Relaxed structures from a DFT study of the (211) twin boundary in rutile TiO2

They can include metastable forms and reference structures, such as a clean host or a free molecule. Learned potentials proposed many of the starting structures, and made any amorphous part.

One form of the boundary (76 O and 38 Ti atoms), relaxed in r2SCAN:
114
Lattice="5.4632 0 0 2.2708 6.7688 0 1.5858 -1.8219 32.005" pbc="T T T"
O 6.986 5.802 0.332
O 4.256 5.481 0.695
Ti 5.787 4.312 0.804
Ti 4.655 0.889 0.868
O 1.869 3.116 0.997
O 4.611 2.796 1.324
O 3.119 0.86 2.032
O 0.393 0.53 2.396
Ti 3.1 2.754 2.518
Ti 4.172 6.119 2.539
O 5.768 4.964 2.672
O 3.028 4.624 2.988
O 1.564 2.7 3.772
O 4.308 2.376 3.999
Ti 6.89 4.615 4.186
Ti 5.87 1.221 4.258
O 1.852 -0.045 4.414
O 6.84 6.494 4.752
O 5.458 4.513 5.398
O 2.791 4.42 5.672
Ti 4.146 3.122 5.781
Ti 3.139 -0.261 5.953
O 5.679 1.738 6.062
O 2.955 1.543 6.251
O 1.739 -0.407 7.585
Ti 1.382 1.717 7.581
O 6.922 3.455 7.58
O 4.174 3.579 7.58
Ti 2.552 4.911 7.576
O 6.575 6.13 7.578
O 2.954 1.543 8.908
O 5.677 1.74 9.099
Ti 3.124 -0.261 9.204
Ti 4.148 3.125 9.387
O 2.789 4.42 9.487
O 5.457 4.512 9.762
O 4.566 -0.275 10.405
O 1.85 -0.046 10.743
Ti 5.852 1.228 10.907
Ti 6.9 4.625 10.966
O 4.305 2.375 11.161
O 7.025 2.7 11.39
O 3.026 4.624 12.168
O 5.765 4.965 12.486
Ti 1.914 -0.647 12.605
Ti 3.069 2.755 12.657
O 5.854 0.529 12.763
O 3.115 0.86 13.127
O 4.612 2.796 13.831
O 7.335 3.123 14.168
Ti 4.671 0.901 14.285
Ti 5.778 4.305 14.351
O 4.249 5.476 14.462
O 6.979 5.804 14.824
O 6.207 0.969 15.494
O 3.473 1.294 15.849
Ti 0.793 -0.911 16.002
Ti 1.928 2.473 16.002
O 5.847 3.653 16.156
O 3.113 3.978 16.511
O 2.34 -0.857 17.181
O 5.071 -0.529 17.543
Ti 3.542 0.642 17.653
Ti 4.649 4.046 17.72
O 1.985 1.823 17.837
O 4.708 2.151 18.174
O 6.205 4.086 18.878
O 3.466 4.418 19.242
Ti 6.251 2.192 19.348
Ti 7.406 5.594 19.4
O 3.554 -0.018 19.519
O 6.293 0.323 19.837
O 2.295 2.247 20.615
O 5.014 2.572 20.844
Ti 2.42 0.322 21.039
Ti 3.468 3.718 21.098
O 7.47 4.993 21.262
O 4.754 5.222 21.6
O 3.863 0.435 22.243
O 6.531 0.527 22.518
Ti 5.172 1.822 22.618
Ti 6.196 5.208 22.801
O 3.642 3.206 22.906
O 6.365 3.404 23.097
O 2.745 -1.183 24.427
Ti 6.767 0.036 24.429
O 5.146 1.367 24.425
O 2.398 1.491 24.425
Ti 7.937 3.23 24.423
O 7.581 5.354 24.42
O 6.365 3.404 25.753
O 3.641 3.209 25.943
Ti 6.181 5.208 26.052
Ti 5.174 1.824 26.224
O 6.529 0.527 26.333
O 3.862 0.433 26.607
O 2.48 -1.547 27.253
O 7.468 4.992 27.591
Ti 3.449 3.726 27.747
Ti 2.43 0.332 27.819
O 5.012 2.571 28.006
O 7.756 2.247 28.233
O 6.292 0.323 29.017
O 3.552 -0.017 29.333
Ti 5.148 -1.172 29.466
Ti 6.219 2.193 29.487
O 8.927 4.417 29.609
O 6.2 4.087 29.973
O 4.709 2.151 30.681
O 7.451 1.831 31.008
Ti 4.665 4.058 31.137
Ti 3.533 0.635 31.201
O 5.064 -0.535 31.31
O 2.334 -0.855 31.673

One form of the boundary (140 O and 70 Ti atoms), relaxed in r2SCAN:
210
Lattice="10.9264 0 0 2.2708 6.7688 0 -5.4644 -0.0012 30.2571" pbc="T T T"
O 6.977 5.807 0.319
O 12.424 5.801 0.325
O 4.237 5.466 0.715
O 9.694 5.47 0.705
Ti 4.625 0.882 0.839
Ti 11.279 4.336 0.771
Ti 10.105 0.907 0.902
Ti 5.834 4.303 0.854
O 1.881 3.138 0.999
O 7.337 3.133 0.994
O 4.623 2.785 1.325
O 10.071 2.792 1.329
O 3.116 0.863 2.022
O 8.574 0.853 2.02
O 0.389 0.513 2.382
O 5.846 0.516 2.42
Ti 3.16 2.759 2.52
Ti 8.564 2.76 2.536
Ti 4.153 6.123 2.492
Ti 9.599 6.087 2.564
O 5.768 4.961 2.668
O 11.228 4.951 2.671
O 3.025 4.613 3.065
O 8.497 4.621 3.068
O 1.572 2.678 3.736
O 7.001 2.677 3.748
O 4.32 2.342 3.994
O 9.741 2.353 3.988
Ti 1.382 4.518 4.136
Ti 5.862 1.182 4.249
Ti 0.43 1.227 4.31
Ti 6.813 4.55 4.275
O 4.13 6.736 4.414
O 9.613 6.746 4.415
O 1.449 6.438 4.764
O 6.9 6.448 4.817
O 5.324 4.517 5.328
O 10.806 4.555 5.338
Ti 9.687 2.947 5.839
Ti 4.053 3.027 5.819
O 2.568 4.231 5.834
O 7.955 4.161 5.892
Ti 10.973 6.414 5.88
Ti 5.342 6.512 5.936
O 0.21 1.858 5.991
O 5.803 1.86 6.122
O 3.127 1.483 6.206
O 8.449 1.481 6.303
Ti 6.889 1.475 7.574
O 4.218 3.591 7.571
O 9.702 3.699 7.558
Ti 2.691 4.997 7.568
Ti 8.066 4.972 7.556
O 1.016 5.94 7.564
O 6.504 5.953 7.565
O 3.994 6.228 7.567
O 9.335 6.394 7.566
O 8.45 1.487 8.819
O 3.122 1.478 8.923
O 5.796 1.859 9.011
O 0.213 1.856 9.132
Ti 5.335 6.509 9.144
O 7.951 4.16 9.227
Ti 4.051 3.024 9.341
Ti 9.699 2.963 9.26
O 2.569 4.23 9.303
Ti 10.948 6.416 9.292
O 5.319 4.522 9.798
O -0.118 4.551 9.792
O 6.9 6.446 10.307
O 1.449 6.441 10.373
O 4.129 6.735 10.713
O 9.613 6.749 10.709
Ti 0.424 1.241 10.815
Ti 6.814 4.55 10.834
Ti 5.827 1.145 10.889
Ti 1.405 4.518 11.008
O 4.322 2.337 11.136
O -1.185 2.351 11.138
O 1.569 2.676 11.391
O 7.001 2.68 11.38
O 3.027 4.614 12.068
O 8.493 4.621 12.052
Ti 8.537 2.771 12.533
O 0.305 4.95 12.462
O 5.76 4.964 12.455
Ti 4.183 6.133 12.574
Ti 9.608 6.08 12.618
O 0.386 0.51 12.748
O 5.846 0.514 12.709
Ti 3.142 2.737 12.666
O 3.116 0.859 13.106
O 8.564 0.854 13.102
O -0.855 2.789 13.8
O 4.626 2.79 13.807
O 1.881 3.126 14.135
O 7.34 3.143 14.128
Ti -0.831 0.896 14.186
Ti 4.673 0.883 14.328
Ti 0.308 4.269 14.349
Ti 5.823 4.343 14.288
O 4.232 5.47 14.42
O 9.702 5.461 14.414
O 1.501 5.802 14.818
O 6.975 5.806 14.796
O 6.232 0.965 15.44
O 0.757 0.962 15.461
O -1.969 1.307 15.843
O 3.501 1.297 15.837
Ti 7.425 2.499 15.909
Ti 3.06 5.884 15.929
Ti 1.91 2.425 15.969
O 0.393 3.625 16.129
O 5.852 3.641 16.122
Ti 8.563 5.871 16.071
O 3.106 3.978 16.45
O 8.587 3.979 16.457
O -0.832 5.914 17.155
O 4.617 5.909 17.151
O 1.887 6.254 17.548
O 7.347 6.257 17.509
Ti -1.875 0.687 17.639
Ti 4.59 4.031 17.591
Ti 3.55 0.634 17.683
Ti -0.804 3.996 17.725
O 1.973 1.803 17.802
O 7.428 1.818 17.795
O -0.76 2.147 18.205
O 4.705 2.154 18.189
O 0.732 4.088 18.877
O 6.164 4.092 18.866
O 3.411 4.43 19.121
O 8.918 4.416 19.119
Ti 6.327 2.249 19.249
Ti 0.919 2.217 19.424
Ti 7.309 5.526 19.442
Ti 1.906 5.622 19.368
O -1.88 0.019 19.549
O 3.604 0.033 19.544
O 6.284 0.326 19.884
O 0.833 0.321 19.95
O 2.414 2.246 20.459
O 7.851 2.217 20.466
Ti 3.682 3.744 20.916
Ti -3.215 0.351 20.965
O 5.164 2.538 20.954
O -0.218 2.607 21.03
Ti -1.966 3.804 20.997
Ti 2.398 0.259 21.113
O 7.519 4.911 21.125
O 1.937 4.909 21.246
O 4.61 5.289 21.334
O -0.717 5.281 21.438
O -1.602 0.374 22.691
O 3.739 0.539 22.69
O 1.229 0.814 22.692
O 6.716 0.828 22.693
Ti -0.334 1.795 22.701
Ti 5.042 1.77 22.689
O -1.97 3.069 22.699
O 3.514 3.177 22.686
Ti 0.844 5.293 22.683
O -0.716 5.286 23.954
O 1.93 4.908 24.135
O 4.606 5.285 24.051
Ti 2.391 0.256 24.321
O 7.522 4.91 24.266
Ti -3.24 0.354 24.377
O 5.165 2.536 24.423
O -0.222 2.606 24.365
Ti 3.68 3.741 24.438
Ti -1.954 3.82 24.418
O -3.073 2.213 24.919
O 2.409 2.251 24.929
O 0.832 0.319 25.44
O 6.284 0.33 25.493
O -1.88 0.022 25.842
O 3.603 0.032 25.843
Ti 7.303 5.541 25.948
Ti 0.92 2.218 25.982
Ti 1.871 5.585 26.008
Ti 6.351 2.25 26.121
O -2.008 4.415 26.269
O 3.413 4.426 26.263
O 0.732 4.091 26.509
O 6.161 4.09 26.521
O -0.764 2.146 27.189
O 4.708 2.155 27.192
O -3.495 1.816 27.586
O 1.965 1.806 27.589
Ti -1.866 0.68 27.693
Ti -0.831 4.008 27.721
Ti 4.573 4.008 27.737
Ti 3.579 0.644 27.765
O 1.887 6.251 27.837
O 7.344 6.255 27.875
O -0.841 5.914 28.237
O 4.617 5.904 28.235
O -2.338 3.976 28.928
O 3.11 3.982 28.933
O 0.395 3.635 29.263
O 5.851 3.63 29.258
Ti 1.898 2.464 29.403
Ti -2.372 5.861 29.355
Ti 3.108 5.886 29.418
O 3.496 1.301 29.542
Ti -3.546 2.432 29.486
O -1.961 1.297 29.552
O -4.691 0.966 29.932
O 0.756 0.961 29.938

One form of the boundary (76 O and 38 Ti atoms), relaxed in r2SCAN:
114
Lattice="5.4632 0 0 2.2708 6.7688 0 -1.6149 1.8314 32.2664" pbc="T T T"
Ti 2.732 0 0
Ti 3.867 3.384 0
O 5.417 2.231 0.14
O 2.693 1.88 0.505
O 3.446 6.715 1.162
Ti 1.104 1.85 1.627
O 6.184 6.357 1.551
O 3.851 4.046 1.841
Ti 2.284 5.22 1.762
O 1.113 3.697 2.223
O 5.067 1.776 2.888
O 2.339 1.402 3.162
Ti 3.936 0.273 3.367
Ti 4.971 3.694 3.391
O 2.234 5.859 3.534
O 4.968 5.526 3.975
O 3.453 3.619 4.54
Ti 2.175 2.107 4.889
O 6.183 3.278 4.973
O 3.8 0.92 5.176
Ti 3.528 5.466 5.254
O 1.053 0.576 5.559
O 1.84 5.411 6.348
Ti 4.888 0.578 6.676
O 2.369 2.684 6.702
O 4.612 5.164 6.802
Ti 0.847 3.797 6.893
O 4.971 2.443 7.218
O 3.365 0.656 7.903
O 2.859 7.037 8.299
Ti 3.337 2.633 8.397
Ti 4.472 6.017 8.574
O 1.721 3.653 8.674
O 4.497 4.038 9.071
O 6.103 5.826 9.752
Ti 1.978 7.18 10.083
O 3.475 1.778 10.172
Ti 6.018 3.957 10.297
O 3.501 6.065 10.273
O 0.701 2.027 10.622
O 2.183 3.959 11.414
Ti 2.401 2.082 11.718
O 4.932 4.305 11.799
O 1.845 6.664 11.998
Ti 3.288 5.5 12.083
O 4.578 7.006 12.437
O 3.825 2.143 13.001
O 1.089 2.477 13.439
Ti 5.066 3.667 13.593
Ti 6.07 7.075 13.611
O 3.466 4.789 13.811
O 6.192 5.165 14.092
O 2.242 7.085 14.749
O 4.977 7.444 15.141
Ti 1.163 1.822 15.193
O 5.042 2.971 15.426
Ti 2.253 5.257 15.354
O 2.302 3.333 15.798
O 3.818 5.267 16.469
O 1.077 5.629 16.841
Ti 3.866 3.343 16.913
O 1.142 1.156 17.125
Ti 4.956 6.778 17.074
O 3.877 1.515 17.517
O -0.073 3.435 18.175
O 2.653 3.811 18.455
Ti 0.049 1.525 18.655
Ti 1.053 4.933 18.674
O 5.03 6.123 18.827
O 2.294 6.457 19.266
O 1.541 1.594 19.83
Ti 2.831 3.101 20.183
O 4.274 1.936 20.269
O 1.187 4.295 20.468
Ti 3.718 6.518 20.549
O 3.936 4.641 20.852
O 5.418 6.573 21.644
O 2.619 2.535 21.993
Ti 0.101 4.643 21.97
O 2.644 6.822 22.094
Ti 4.141 1.42 22.183
O 0.016 2.775 22.514
O 1.622 4.562 23.196
O 4.398 4.947 23.592
Ti 1.647 2.583 23.693
Ti 2.782 5.968 23.869
O 3.26 1.564 23.968
O 2.754 7.944 24.363
O 1.148 6.157 25.049
Ti 5.272 4.803 25.373
O 1.507 3.436 25.465
O 3.75 5.917 25.565
Ti 1.232 8.022 25.59
O 4.279 3.189 25.918
O 5.066 8.025 26.707
Ti 2.591 3.134 27.013
O 2.319 7.68 27.09
O -0.064 5.322 27.293
Ti 3.944 6.493 27.378
O 2.666 4.982 27.727
O 1.151 3.074 28.291
O 3.885 2.741 28.733
Ti 1.148 4.906 28.875
Ti 2.183 8.327 28.899
O 3.78 7.198 29.104
O 1.052 6.824 29.378
O 5.007 4.903 30.043
O 2.268 4.554 30.425
Ti 3.835 3.381 30.504
Ti 5.016 6.75 30.64
O -0.065 2.243 30.715
O 2.673 1.885 31.104
O 3.426 6.72 31.762
O 0.702 6.37 32.127

One form of the boundary (72 O and 36 Ti atoms), relaxed in r2SCAN:
108
Lattice="5.4632 0 0 2.2708 6.7688 0 0 0 30.5876" pbc="T T T"
O 6.976 5.802 0.336
O 4.253 5.44 0.708
Ti 4.657 0.957 0.778
Ti 5.835 4.291 0.94
O 1.918 3.145 0.991
O 4.646 2.785 1.384
O 3.133 0.865 2.042
O 0.407 0.489 2.322
Ti 3.009 2.777 2.522
Ti 4.28 6.139 2.542
O 5.764 4.946 2.694
O 3.036 4.612 3.134
O 1.518 2.706 3.696
Ti 5.691 1.195 4.05
O 4.248 2.363 4.136
O 1.872 0.006 4.335
Ti 1.611 4.551 4.415
O 6.857 6.428 4.72
O 5.373 4.495 5.51
Ti 5.23 6.428 5.842
O 5.904 1.767 5.858
Ti 4.381 2.884 6.044
O 2.684 4.246 5.963
O 3.041 1.526 6.382
O 3.704 6.507 7.061
O 6.392 6.119 7.46
Ti 1.409 1.716 7.556
Ti 2.544 5.1 7.738
O 5.257 2.735 7.834
O 2.568 3.123 8.233
O 4.176 4.91 8.912
Ti 5.516 6.268 9.25
O 1.549 0.861 9.331
O 7.039 5.152 9.435
Ti 4.094 3.044 9.451
O 4.238 1.111 9.783
O 5.722 3.043 10.574
Ti 0.475 1.166 10.879
O 3.007 3.39 10.959
Ti 6.826 4.58 11.244
O 5.384 5.748 11.158
O 2.653 6.091 11.598
O 1.901 1.227 12.16
O 4.629 1.561 12.599
Ti 3.145 2.755 12.751
Ti 4.144 6.161 12.772
O 1.542 3.873 12.972
O 4.268 4.249 13.252
O 5.781 6.169 13.909
O 3.053 6.529 14.302
Ti 4.7 0.906 14.353
Ti 5.793 4.342 14.516
O 3.118 2.055 14.586
O 5.84 2.418 14.958
O 1.894 4.351 15.629
O 4.616 4.714 16.002
Ti 1.941 2.427 16.072
Ti 3.034 5.862 16.234
O 4.68 0.24 16.285
O 1.952 0.599 16.678
O 3.465 2.52 17.336
O 6.192 2.896 17.616
Ti 3.59 0.607 17.816
Ti 4.589 4.014 17.836
O 3.105 5.208 17.988
O 5.833 5.541 18.428
O 5.081 0.678 18.99
Ti 0.908 2.189 19.344
O 2.35 1.021 19.429
O 4.727 3.379 19.629
Ti 7.259 5.603 19.709
O 2.012 3.725 20.014
O 3.496 5.658 20.804
Ti 3.64 3.725 21.136
O 0.694 1.617 21.152
Ti 2.218 0.501 21.338
O 6.185 5.907 21.256
O 3.558 1.858 21.676
O 5.166 3.646 22.354
Ti 5.19 1.669 22.85
O 2.477 4.034 22.754
Ti 6.325 5.053 23.031
O 1.342 0.65 23.128
O 4.03 0.261 23.527
O 4.693 5.243 24.206
Ti 3.353 3.885 24.544
O 5.05 2.523 24.625
Ti 2.504 0.341 24.745
O 1.83 5.001 24.729
O 2.361 2.273 25.077
O 0.877 0.341 25.868
Ti 6.123 2.218 26.173
O 5.862 6.763 26.253
O 3.486 4.405 26.452
Ti 2.043 5.573 26.538
O 6.216 4.063 26.892
O 4.698 2.157 27.454
O 1.97 1.823 27.893
Ti 3.453 0.63 28.045
Ti 4.725 3.992 28.065
O 7.327 6.28 28.266
O 4.601 5.904 28.546
O 3.088 3.984 29.203
Ti 1.899 2.478 29.647
O 5.816 3.624 29.596
Ti 3.077 5.811 29.81
O 3.48 1.329 29.88
O 0.758 0.967 30.252
